Relaxed structures: amorphous SiO2/HfO2 with an oxide layer of 50% Tc and 50% Zr

Each slab has the added oxide between SiO2 below and HfO2 above. Learned potentials melted, quenched and relaxed it. DFT then relaxed only its middle, for up to 12 steps.

A slab (Hf24O118Si24Tc4Zr4), relaxed in r2SCAN:
174
Lattice="10.5 0 0 0 10.5 0 0 0 31" pbc="T T F"
O 2.996 5.014 5.176
O 5.246 6.572 5.516
O 5.366 3.873 5.577
Si 4.455 5.193 5.879
O 0.257 4.085 6.14
O 7.318 8.254 6.111
Si 1.819 4.564 6.243
O 7.016 1.911 6.315
O 10.146 8.079 6.465
Si 5.887 7.631 6.601
O 3.101 0.407 6.697
Si 5.922 2.995 6.837
O 2.465 3.141 6.764
O 1.563 6.036 6.907
Si 8.675 8.676 6.949
O 4.772 8.794 6.854
O 8.685 10.321 6.998
Si 8.118 1.306 7.349
Si 0.922 7.451 7.346
O 2.119 8.527 7.283
Si 3.167 1.871 7.445
Si 3.418 9.474 7.43
O 9.255 2.443 7.46
O 4.248 5.209 7.536
O 4.739 2.2 7.593
Si 10.026 3.853 7.593
O 6.521 4.073 7.928
O 9.201 5.213 7.994
O 6.17 6.789 7.974
Si 5.619 5.339 8.447
O 8.483 7.932 8.374
O 0.644 3.569 8.747
O 7.323 1.287 8.764
O 0.328 7.123 8.839
O 2.486 1.594 8.9
Si 9.276 6.598 8.893
O 3.622 9.763 9.033
Si 3.192 0.526 9.958
O 5.341 5.399 10.012
O 8.949 2.874 10.126
Si 0.02 3.256 10.244
Si 7.781 1.748 10.278
O 8.656 6.177 10.293
O 4.326 1.176 10.867
O 0.655 1.971 10.917
O 6.636 2.526 11.109
O 2.141 10.432 11.082
O 8.224 0.479 11.211
O 0.241 4.535 11.216
Si 5.507 5.901 11.523
O 8.907 8.46 11.559
O 6.692 7.009 11.717
Si 8.335 6.964 11.659
Si 1.137 0.856 11.946
O 4.007 6.286 12.081
Si 8.905 9.923 12.242
O 5.956 4.695 12.447
O 10.422 10.441 12.504
Si 6.512 3.202 12.561
Si 0.066 5.191 12.687
O 9.21 6.12 12.769
O 1.412 6.149 12.898
O 1.86 1.67 13.148
Si 2.951 5.808 13.213
O 7.908 3.315 13.367
O 5.361 2.513 13.476
O 8.116 9.628 13.661
O 0.074 4.045 13.847
O 3.037 4.346 13.858
O 6.383 6.773 14.226
O 3.558 6.758 14.535
O 6.111 0.385 14.676
Hf 2.198 2.746 14.688
O 8.934 1.193 14.755
O 0.636 8.609 14.783
Si 7.729 0.095 14.918
Si 5.529 1.892 14.938
Zr 9.03 3.108 14.991
Tc 5.161 6.704 15.338
O 1.875 0.542 15.371
O 4.056 2.124 15.697
O 6.765 2.54 15.803
Tc 1.44 9.504 15.943
O 0.62 2.79 15.965
O 8.926 5.065 16.08
O 5.369 5.229 16.191
O 8.565 7.811 16.169
O 5.452 8.036 16.383
O 2.93 8.725 16.386
O 7.73 10.378 16.55
Tc 8.676 6.438 17.11
O 2.777 3.957 17.197
O 8.914 2.583 17.33
O 1.652 6.427 17.343
O 0.437 9.758 17.337
Zr 7.245 1.505 17.627
O 5.038 0.505 17.705
Hf 0.345 2.616 17.949
Hf 3.904 2.206 18.049
O 7.185 6.19 18.038
Zr 4.4 9.121 18.028
O 5.814 3.081 18.095
O 4.066 6.346 18.219
O 9.91 6.617 18.217
O 2.009 1.466 18.267
Tc 2.431 5.371 18.36
Hf 5.582 4.989 18.498
O 0.858 4.262 18.995
O 2.77 9.278 18.998
O 3.837 4.099 19.366
O 5.593 8.46 19.425
O 10.197 1.391 19.515
Hf 1.063 10.191 19.462
O 7.41 1.326 19.7
O 10.251 8.784 19.84
O 4.294 1.582 20.03
O 2.276 5.898 20.249
O 9.059 4.808 20.287
O 5.985 4.995 20.439
Hf 0.465 4.888 21.001
O 1.85 0.378 21.126
Hf 6.02 1.47 21.14
Hf 9.107 1.559 21.239
Hf 3.929 4.953 21.303
Zr 5.907 8.439 21.328
O 7.487 9.748 21.289
Hf 9.129 8.477 21.398
O 2.208 3.655 21.519
O 7.528 7.077 21.462
Hf 2.966 1.821 21.597
Hf 7.689 4.975 21.578
O 7.455 2.864 21.719
O 10.204 3.133 21.9
O 10.277 6.63 21.898
O 4.772 6.716 21.936
O 5.031 10.34 21.925
O 4.792 3.103 21.957
O 9.919 10.341 21.958
O 8.813 1.487 23.547
O 8.814 4.964 23.549
O 8.827 8.475 23.544
O 3.562 1.486 23.558
O 3.563 4.965 23.556
O 3.576 8.475 23.553
O 0.854 8.473 23.744
O 6.102 8.474 23.741
O 0.843 1.477 23.754
O 6.091 1.477 23.753
O 0.844 4.97 23.754
O 6.092 4.97 23.753
Hf 4.975 3.224 24.044
Hf 10.227 3.223 24.037
Hf 4.987 6.723 24.035
Hf 10.24 6.721 24.03
Hf 4.987 10.225 24.037
Hf 10.239 10.224 24.029
Hf 2.317 1.475 25.145
Hf 7.57 1.476 25.136
Hf 2.319 4.97 25.144
Hf 7.57 4.97 25.137
Hf 2.325 8.472 25.137
Hf 7.577 8.473 25.129
O 3.613 3.226 25.526
O 8.864 3.225 25.516
O 3.621 6.722 25.508
O 8.872 6.722 25.499
O 3.621 10.226 25.509
O 8.872 10.227 25.498
O 1.169 3.223 25.567
O 6.422 3.225 25.566
O 1.18 6.726 25.561
O 6.432 6.728 25.557
O 1.179 10.22 25.56
O 6.433 10.221 25.559

A slab (Hf24O118Si24Tc4Zr4), relaxed in r2SCAN:
174
Lattice="10.5 0 0 0 10.5 0 0 0 31" pbc="T T F"
O 1.71 0.561 5.309
O 2.025 3.406 5.436
O 8.828 3.955 5.747
O 2.77 6.049 5.699
O 9.518 6.581 5.689
O 4.935 7.755 5.812
O 2.35 8.626 5.817
O 10.242 9.147 5.783
Si 1.447 2 6.03
O 10.325 1.927 6.152
Si 1.227 9.735 6.152
O 7.623 1.511 6.257
Si 3.375 7.465 6.267
Si 2.111 4.739 6.412
O 7.717 8.217 6.363
Si 8.882 2.516 6.524
Si 9.522 5.212 6.531
Si 9.323 7.994 6.471
Si 6.15 8.318 6.783
O 0.576 4.932 6.911
O 5.924 9.937 6.876
Si 6.875 0.625 7.423
O 2.175 1.933 7.487
O 3.033 4.495 7.708
O 1.116 10.161 7.742
O 8.635 5.38 7.899
O 3.365 7.484 7.892
O 9.944 7.774 7.977
O 8.842 2.826 8.122
O 5.944 7.46 8.163
O 8.086 10.448 8.269
O 5.98 1.523 8.416
Si 1.67 0.915 8.639
Si 8.258 4.146 8.874
Si 4.543 7.228 8.982
O 6.67 3.954 9.097
Si 3.446 4.434 9.257
O 2.806 0.079 9.48
Si 10.47 8.132 9.457
Si 5.829 2.644 9.562
O 4.297 3.104 9.598
O 4.346 5.743 9.6
O 1.565 8.134 9.602
O 0.925 1.852 9.744
Si 8.518 10.31 9.81
O 9.96 9.617 9.888
O 4.123 8.344 10.125
O 2.123 4.233 10.184
Si 2.68 9.137 10.247
O 8.968 4.324 10.287
O 8.643 1.255 10.53
O 9.844 7.081 10.512
O 7.414 9.424 10.622
Si 1.46 2.912 10.861
O 6.261 2.082 11.036
O 2.076 9.503 11.707
Si 7.685 1.7 11.768
O 2.61 2.124 11.765
Si 9.349 4.105 11.835
O 0.313 3.399 11.868
Si 9.743 7.092 12.135
Si 7.449 9.273 12.252
O 8.297 3.026 12.476
O 9.36 5.557 12.554
O 8.618 8.186 12.58
O 7.609 0.386 12.746
O 0.664 7.536 12.785
O 6.107 8.84 13.011
O 4.713 3.541 13.102
Si 1.382 8.989 13.097
Tc 3.68 2.236 13.251
O 4.598 0.824 13.629
O 0.218 9.868 13.828
O 2.684 8.981 14.048
O 2.658 2.583 14.518
Zr 5.968 9.601 14.849
O 7.833 9.26 15.326
O 5.931 4.915 15.583
O 9.939 5.682 15.575
Si 2.815 9.35 15.643
O 3.229 5.285 15.659
Zr 9.932 9.644 15.682
O 6.362 0.909 15.948
O 4.4 8.844 15.861
O 2.947 0.42 16.085
O 1.351 8.902 16.214
O 9.738 0.945 16.395
Tc 4.548 4.699 16.51
O 4.34 2.983 16.905
O 9.575 7.909 17.11
Tc 9.867 6.198 17.161
O 1.456 2.902 17.381
Tc 6.619 1.106 17.668
Hf 2.888 1.569 17.668
O 7.42 2.596 17.741
O 8.516 5.375 17.899
O 0.869 5.752 17.9
Hf 10.34 2.018 17.964
O 4.714 5.541 18.015
O 7.774 10.373 17.995
O 4.914 0.611 18.102
O 1.178 0.542 18.263
O 10.082 3.685 19.517
O 6.553 1.226 19.84
O 9.772 1.183 19.81
O 3.079 1.29 19.794
O 2.973 3.933 19.785
O 6.402 3.941 19.851
O 2.913 6.413 19.924
O 6.485 6.417 19.906
O 6.42 9.195 19.943
O 9.945 9.164 19.903
O 2.938 9.251 19.887
O 9.913 6.305 19.956
Hf 1.239 5.13 20.083
Hf 8.117 5.154 20.096
Hf 4.688 5.142 20.158
Hf 1.174 10.266 20.186
Zr 4.697 10.32 20.248
Zr 8.184 10.248 20.289
Hf 9.953 2.531 21.355
Hf 2.959 2.582 21.371
Hf 6.461 2.569 21.381
Hf 6.429 7.731 21.419
Hf 9.952 7.699 21.411
Hf 2.93 7.754 21.401
O 8.267 3.654 21.511
O 1.17 3.655 21.558
O 4.687 3.651 21.639
O 1.182 1.1 21.745
O 1.189 8.823 21.674
O 8.2 8.828 21.718
O 4.672 8.858 21.693
O 4.733 1.117 21.823
O 1.186 6.304 21.823
O 4.709 6.34 21.833
O 8.171 6.311 21.836
O 8.193 1.106 21.858
O 2.943 2.231 23.515
O 6.443 2.238 23.52
O 9.937 2.235 23.509
O 2.951 7.479 23.51
O 6.458 7.486 23.514
O 9.942 7.481 23.505
O 2.948 4.952 23.711
O 6.447 4.959 23.717
O 9.947 4.953 23.706
O 2.95 10.204 23.702
O 6.448 10.208 23.709
O 9.944 10.207 23.699
Hf 1.196 0.82 23.988
Hf 4.698 0.823 24
Hf 8.196 0.827 23.994
Hf 1.197 6.066 23.992
Hf 4.698 6.07 23.999
Hf 8.2 6.074 23.996
Hf 2.943 3.481 25.102
Hf 6.445 3.488 25.107
Hf 9.943 3.482 25.098
Hf 2.949 8.733 25.093
Hf 6.453 8.736 25.099
Hf 9.948 8.735 25.089
O 1.188 2.186 25.463
O 4.691 2.188 25.476
O 8.196 2.193 25.472
O 1.195 4.629 25.526
O 4.692 4.632 25.531
O 8.197 4.636 25.527
O 1.197 7.438 25.458
O 4.703 7.439 25.469
O 8.207 7.442 25.471
O 1.199 9.88 25.513
O 4.698 9.88 25.523
O 8.201 9.886 25.52

A slab (Hf24O118Si24Tc4Zr4), relaxed in r2SCAN:
174
Lattice="10.5 0 0 0 10.5 0 0 0 31" pbc="T T F"
O 8.546 9.016 5.209
O 9.991 1.163 5.406
O 8.214 6.169 5.439
O 1.482 3.083 5.835
O 9.409 3.753 5.852
O 6.736 4.058 6.035
Si 7.879 7.685 5.973
Si 9.007 10.452 5.961
O 2.165 5.665 6.118
O 6.249 7.796 6.128
O 7.59 0.715 6.178
Si 10.462 2.546 6.195
Si 8.198 4.75 6.282
O 3.49 7.952 6.421
O 4.088 3.887 6.455
Si 2.477 4.132 6.603
O 5.176 10.099 6.644
Si 4.969 8.501 6.866
Si 2.273 7.023 7.016
Si 5.566 3.624 7.083
O 0.841 7.789 7.065
Si 6.334 0.602 7.196
O 9.816 9.944 7.286
O 5.664 2.043 7.396
O 8.616 7.689 7.41
O 10.492 2.224 7.778
Si 10.016 8.405 7.787
O 8.33 4.993 7.899
O 2.137 4.033 8.187
O 5.89 4.426 8.482
O 2.608 6.528 8.541
O 4.992 8.235 8.455
O 6.987 0.029 8.561
Si 0.026 1.62 9.248
Si 7.31 4.896 9.163
O 0.959 0.306 9.365
Si 2.369 5.131 9.354
O 10.148 8.218 9.356
O 8.997 1.383 9.688
O 2.678 9.018 9.722
Si 4.169 8.419 9.834
Si 7.701 0.462 9.946
O 7.207 6.285 10.017
O 3.604 4.614 10.245
O 0.753 2.604 10.266
O 7.933 3.856 10.254
O 1.087 5.165 10.371
Si 1.67 9.997 10.569
O 6.555 1.249 10.748
O 8.309 9.657 10.694
O 4.252 7.074 10.771
Si 9.606 8.683 10.803
O 4.944 9.3 11.058
Si 0.846 3.821 11.29
O 0.46 9.313 11.445
Si 7.654 6.629 11.562
O 9.066 7.409 11.617
O 2.56 0.296 11.657
O 4.909 3.089 11.829
Si 3.705 4.183 11.806
Si 8.338 3.885 11.851
Si 4.985 7.847 12.011
Si 6.12 2.039 12.098
O 9.943 3.832 12.081
O 2.186 3.588 12.207
O 6.496 7.463 12.3
O 7.824 5.294 12.427
O 7.5 2.731 12.608
O 3.897 5.358 12.879
Zr 3.943 10.329 12.979
O 5.529 0.945 13.124
O 4.17 8.37 13.282
O 0.9 5.604 14.611
O 9.304 3.903 14.802
Zr 3.175 5.075 14.792
O 3.139 0.063 14.852
O 4.69 3.935 15.226
O 6.621 9.077 15.44
O 1.187 8.719 15.552
Tc 0.026 4.568 15.726
O 1.801 3.755 15.825
O 3.482 6.581 15.928
Tc 2.264 9.802 16.203
O 8.569 0.007 16.59
O 9.826 5.617 16.883
Tc 7.482 9.256 16.878
O 1.417 0.567 16.961
Hf 5.395 3.449 17.003
O 10.28 3.016 17.099
O 8.574 7.917 17.242
O 7.31 4.516 17.317
O 3.371 9.005 17.277
O 6.749 1.961 17.369
O 3.769 2.418 17.476
O 6.205 7.281 17.495
Hf 4.316 6.976 17.692
Hf 1.831 2.801 17.779
O 4.562 5.013 17.961
Zr 8.461 2.981 18.111
O 6.47 9.871 18.209
Hf 7.882 6.221 18.348
O 0.514 8.285 18.273
O 1.578 4.496 18.719
Hf 6.195 1.199 19.282
O 1.799 1.745 19.446
O 5.864 3.179 19.498
O 8.735 4.4 19.516
O 8.176 1.59 19.59
O 3.643 6.669 19.606
O 9.876 10.324 19.607
O 6.423 6.017 19.678
O 2.183 9.773 19.746
Tc 0.662 9.07 19.768
Hf 4.817 4.789 20.025
O 4.26 0.936 20.069
O 8.549 7.262 20.085
Si 2.968 1.889 20.522
O 3.299 3.496 20.578
Hf 1.391 4.564 20.704
O 1.085 7.471 20.716
O 6.506 0.234 21.07
O 0.265 3.031 21.151
O 5.173 8.461 21.318
Hf 8.599 0.164 21.356
Hf 6.687 7.073 21.394
Hf 9.02 3.806 21.566
Zr 3.412 7.229 21.574
O 10.288 9.272 21.605
O 10.341 5.425 21.652
O 5.081 5.849 21.731
Hf 9.7 7.312 21.763
Hf 4.492 10.329 21.834
O 2.89 1.398 22.041
O 2.479 5.531 22.115
O 7.896 8.715 22.144
O 8.25 1.98 22.171
O 7.894 5.59 22.172
O 2.899 9.073 22.194
O 3.979 0.179 23.79
O 9.231 0.181 23.799
O 3.977 3.683 23.792
O 9.228 3.684 23.799
O 3.979 7.181 23.79
O 9.23 7.18 23.797
O 1.451 0.186 23.99
O 6.703 0.188 23.989
O 1.449 3.685 23.987
O 6.702 3.687 23.99
O 1.452 7.185 23.989
O 6.704 7.187 23.991
Hf 2.565 1.937 24.274
Hf 7.817 1.937 24.282
Hf 2.566 5.435 24.275
Hf 7.818 5.436 24.284
Hf 2.567 8.935 24.275
Hf 7.819 8.937 24.282
Hf 5.23 0.184 25.375
Hf 10.483 0.185 25.382
Hf 5.23 3.685 25.376
Hf 10.483 3.685 25.381
Hf 5.23 7.185 25.377
Hf 10.482 7.185 25.381
O 3.935 1.934 25.745
O 3.937 5.437 25.747
O 3.937 8.933 25.748
O 1.128 1.936 25.803
O 6.376 1.936 25.803
O 9.187 1.937 25.755
O 1.13 5.434 25.801
O 6.377 5.435 25.804
O 9.188 5.437 25.757
O 1.129 8.936 25.802
O 6.377 8.938 25.803
O 9.189 8.933 25.756

A slab (Hf24O118Si24Tc4Zr4), relaxed in r2SCAN:
174
Lattice="10.5 0 0 0 10.5 0 0 0 31" pbc="T T F"
O 1.194 2.421 5.243
O 9.444 0.815 5.603
O 1.853 4.984 5.626
O 3.773 2.955 5.668
O 1.628 7.661 5.721
O 3.962 6.274 5.947
O 5.391 8.342 5.877
O 7.312 9.922 5.902
O 5.031 0.62 6.017
Si 2.246 3.444 5.961
O 1.341 10.381 6.022
Si 0.433 1.247 6.065
O 9.752 8.802 6.191
Si 2.404 6.354 6.316
O 6.418 5.698 6.448
Si 0.856 8.887 6.459
Si 5.823 9.786 6.491
Si 8.786 10.09 6.455
Si 4.861 2.137 6.575
O 6.269 3.005 6.587
Si 5.295 6.881 6.591
Si 6.443 4.4 7.44
O 0.125 1.775 7.568
O 2.088 3.343 7.56
O 2.34 6.485 7.945
O 4.353 1.982 8.127
O 1.108 8.76 8.057
O 5.719 9.681 8.119
O 8.699 10.322 8.07
O 5.27 7.155 8.193
O 5.158 4.375 8.436
Si 0.986 2.712 8.548
O 7.704 4.504 8.471
Si 1.553 7.498 8.959
Si 5.941 8.342 9.048
Si 4.445 3.162 9.236
O 0.121 3.906 9.196
O 7.571 8.206 9.202
O 0.307 6.623 9.474
Si 8.403 9.593 9.475
O 1.556 1.717 9.673
O 3.093 3.846 9.803
Si 7.712 4.609 10.104
Si 0.074 5.196 10.177
O 2.381 8.076 10.221
O 9.78 9.42 10.314
O 5.24 8.343 10.487
O 7.414 10.425 10.482
O 5.184 2.557 10.564
O 6.365 5.386 10.643
O 9.046 5.305 10.688
O 7.686 3.121 10.763
Si 1.746 1.372 11.231
O 2.706 0.065 11.294
Si 2.632 4.146 11.326
O 1.235 4.979 11.306
Si 2.394 8.987 11.571
Si 6.4 2.69 11.65
O 0.301 0.933 11.835
Si 10.179 9.927 11.819
O 3.837 5.031 11.94
O 2.35 2.68 11.999
Si 5.451 5.279 12.007
Si 5.176 8.216 12.102
Si 7.294 10.389 12.113
O 0.904 8.934 12.267
O 6.727 1.361 12.491
O 3.619 8.47 12.505
O 6.032 3.91 12.699
O 5.603 6.749 12.67
O 6.228 9.305 12.677
O 8.789 9.998 12.671
O 8.197 5.468 14.338
O 7.413 0.558 15.117
O 2.137 2.403 15.2
O 2.253 5.186 15.219
O 0.645 9.687 15.165
Tc 7.625 5.156 15.877
O 5.894 5.342 15.918
Tc 1.877 3.802 16.09
O 0.07 3.893 16.117
O 3.144 9.004 16.201
O 8.087 3.581 16.421
Tc 8.195 0.158 16.542
O 8.764 9.079 16.473
Tc 1.49 9.369 16.573
O 9.503 1.278 16.935
O 3.614 3.74 16.983
O 8.264 6.3 17.009
O 4.535 0.327 17.439
O 0.902 7.985 17.419
O 1.446 0.213 17.676
O 7.064 0.272 17.845
O 5.929 7.392 17.829
Zr 4.823 5.525 17.928
Hf 4.527 2.166 18.035
Zr 9.831 3.101 17.964
O 1.366 3.577 17.989
Hf 4.456 8.819 17.991
O 5.962 3.633 18.068
O 3.35 6.963 18.112
O 8.837 4.515 19.024
Zr 7.798 6.993 19.107
O 9.825 7.003 19.402
O 2.932 9.133 19.389
O 3.106 1.933 19.506
O 3.769 4.726 19.494
Hf 1.556 7.384 19.539
O 8.262 1.925 19.556
O 0.403 2.07 19.627
O 8.018 8.916 19.593
O 6.216 5.605 19.695
O 5.445 9.299 19.694
O 5.69 1.84 19.758
Hf 7.045 3.607 19.917
O 1.105 5.436 19.877
O 0.494 9.167 19.892
Hf 1.704 0.282 20.011
Hf 7.048 0.164 20.071
Hf 1.957 3.678 20.087
O 3.167 7.101 20.955
Hf 9.835 5.456 21.093
Hf 4.583 5.513 21.24
O 8.294 6.849 21.225
Zr 9.465 8.641 21.161
Hf 4.365 1.902 21.343
Hf 9.606 1.973 21.276
Hf 4.279 8.832 21.264
O 8.573 0.13 21.393
O 3.23 0.183 21.41
O 8.51 3.763 21.408
O 3.249 3.607 21.629
O 5.798 3.71 21.597
O 5.826 0.263 21.742
O 0.638 0.518 21.693
O 0.54 3.669 21.654
O 0.469 7.212 21.689
O 5.57 7.263 21.741
O 9.87 1.974 23.349
O 4.619 5.475 23.35
O 9.869 5.475 23.348
O 4.619 8.973 23.348
O 9.869 8.976 23.348
O 4.62 1.972 23.351
O 1.898 1.966 23.546
O 7.147 1.968 23.546
O 1.897 5.465 23.545
O 7.148 5.466 23.547
O 1.897 8.966 23.545
O 7.147 8.966 23.545
Hf 0.784 0.216 23.834
Hf 6.034 0.216 23.833
Hf 0.785 3.716 23.833
Hf 6.035 3.718 23.835
Hf 0.785 7.217 23.831
Hf 6.035 7.216 23.834
Hf 3.37 1.966 24.935
Hf 8.621 1.967 24.935
Hf 3.37 5.466 24.934
Hf 8.621 5.466 24.933
Hf 3.371 8.965 24.933
Hf 8.621 8.966 24.934
O 4.666 0.218 25.306
O 9.916 0.221 25.307
O 4.665 3.72 25.306
O 9.916 3.722 25.304
O 4.666 7.221 25.307
O 9.916 7.221 25.304
O 2.225 0.215 25.36
O 7.475 0.216 25.358
O 2.224 3.715 25.36
O 7.475 3.716 25.362
O 2.225 7.215 25.358
O 7.476 7.216 25.359

A slab (Hf24O118Si24Tc4Zr4), relaxed in r2SCAN:
174
Lattice="10.5 0 0 0 10.5 0 0 0 31" pbc="T T F"
O 4.05 3.231 5.457
O 6.595 4.036 5.53
O 1.349 4.02 5.71
O 7.47 6.649 5.721
O 6.12 1.372 5.867
O 3.249 5.728 5.94
O 5.039 7.69 5.875
Si 5.555 2.891 6.042
O 9.084 4.483 6.129
O 6.96 9.418 6.077
Si 2.902 4.169 6.19
Si 7.578 5.099 6.294
Si 6.583 7.89 6.357
O 8.576 0.774 6.549
Si 0.034 3.964 6.694
Si 3.808 7.034 6.704
Si 7.029 0.372 6.803
O 2.605 8.134 6.814
O 0.534 10.145 7.046
O 0.008 2.388 7.082
Si 9.966 0.881 7.359
O 5.448 2.96 7.648
Si 1.488 8.949 7.7
O 2.979 3.756 7.781
O 6.995 5.216 7.83
O 0.316 5.029 7.886
O 6.71 7.757 7.981
O 4.504 6.445 8.078
O 0.514 7.755 8.256
O 6.599 0.377 8.427
Si 6.077 6.374 8.548
Si 4.164 3.02 8.605
O 2.411 9.719 8.785
O 9.461 0.794 8.888
Si 0.559 6.25 8.897
O 3.743 1.508 9.014
Si 7.903 0.553 9.494
O 2.099 6.272 9.596
Si 2.898 0.393 9.794
O 4.455 3.869 9.908
O 6.167 5.967 10.104
O 10.186 5.765 10.207
O 7.987 9.62 10.229
O 7.456 1.766 10.492
O 1.725 1.101 10.674
O 4.017 10.2 10.689
Si 5.264 4.85 10.873
Si 2.615 6.43 11.136
O 0.595 3.405 11.428
O 4.08 5.775 11.529
Si 0.17 4.981 11.588
O 2.653 7.987 11.62
Si 7.575 9.116 11.704
O 6.178 3.82 11.751
Si 1.071 1.919 11.93
Si 6.737 2.282 11.882
O 5.968 9.11 11.9
O 8.221 7.699 12.042
Si 4.861 10.28 12.033
O 1.536 5.702 12.093
O 5.523 1.25 12.243
O 10.229 1.16 12.407
O 9.536 5.233 12.705
O 8.124 10.191 12.742
O 7.874 2.247 13.05
Si 2.765 8.601 13.124
O 2.14 1.836 13.173
O 3.801 9.858 13.202
Si 8.883 0.983 13.298
O 6.33 6.097 13.371
Zr 8.441 6.573 13.632
O 1.364 8.864 13.825
O 3.584 7.4 13.941
O 4.022 4.655 13.962
Tc 4.793 6.104 14.224
O 6.513 8.306 14.719
O 9.28 0.551 14.788
Si 2.261 1.781 14.82
O 9.377 7.806 14.963
O 1.494 3.244 15.128
O 6.414 3.952 15.063
Zr 0.102 9.631 15.227
O 8.57 5.389 15.426
O 6.521 0.451 15.512
O 1.397 0.591 15.526
O 3.636 1.662 15.635
O 5.069 6.288 15.863
Tc 6.08 9.4 15.972
O 0.75 5.824 16.198
O 4.393 9.482 16.282
O 3.345 4.296 16.366
Tc 7.347 4.357 16.408
Tc 1.571 4.318 16.627
O 8.146 2.971 16.861
Zr 9.544 6.87 16.901
O 0.054 8.798 17.097
O 0.437 3.33 17.424
O 6.886 8.958 17.423
Zr 3.713 0.731 17.578
O 5.942 4.63 17.552
O 7.946 5.833 17.656
O 5.208 2.085 18.058
Hf 4.125 3.81 18.282
O 2.255 4.942 18.337
O 2.715 2.369 18.412
O 10.271 6.909 18.805
O 2.162 10.444 18.793
O 4.695 10.159 19.046
Hf 0.768 8.983 19.087
O 10.189 0.341 19.259
O 2.181 7.506 19.442
O 7.807 3.759 19.535
Hf 6.68 5.598 19.475
O 7.653 7.478 19.478
O 7.324 0.33 19.591
Hf 1.037 1.831 19.663
O 5.146 7.003 19.714
O 0.368 3.783 19.792
Hf 6.257 8.992 19.818
Hf 6.381 2.188 19.875
O 5.188 4.154 19.892
Hf 1.129 5.683 19.908
O 10.12 8.885 20.765
Hf 8.91 0.279 20.916
Hf 3.692 0.198 21.001
Hf 9.151 3.73 21.047
Hf 8.893 7.317 21.048
Hf 3.557 7.461 20.98
O 5.015 1.626 21.067
O 2.215 1.599 21.192
O 10.101 1.93 21.187
O 10.074 5.669 21.219
O 4.949 9.03 21.321
O 7.506 5.612 21.356
O 2.443 5.742 21.367
O 2.372 9.093 21.43
O 7.683 2.077 21.467
O 7.628 9.056 21.456
O 3.524 0.296 23.104
O 8.772 0.297 23.097
O 3.521 3.793 23.105
O 8.771 3.794 23.099
O 3.519 7.291 23.098
O 8.768 7.292 23.093
O 0.994 0.296 23.298
O 6.241 0.292 23.295
O 0.991 3.794 23.299
O 6.24 3.791 23.297
O 0.988 7.294 23.288
O 6.239 7.293 23.287
Hf 2.108 2.045 23.589
Hf 7.356 2.043 23.582
Hf 2.105 5.545 23.582
Hf 7.355 5.543 23.576
Hf 2.105 9.043 23.58
Hf 7.355 9.042 23.574
Hf 4.769 0.29 24.689
Hf 10.018 0.292 24.685
Hf 4.769 3.792 24.69
Hf 10.016 3.793 24.688
Hf 4.768 7.291 24.682
Hf 10.016 7.293 24.679
O 8.72 9.044 25.05
O 0.662 2.044 25.112
O 3.47 2.046 25.068
O 5.913 2.04 25.108
O 8.719 2.045 25.059
O 0.66 5.546 25.106
O 3.469 5.546 25.06
O 5.913 5.544 25.104
O 8.718 5.548 25.055
O 0.662 9.04 25.104
O 3.471 9.041 25.055
O 5.914 9.039 25.104
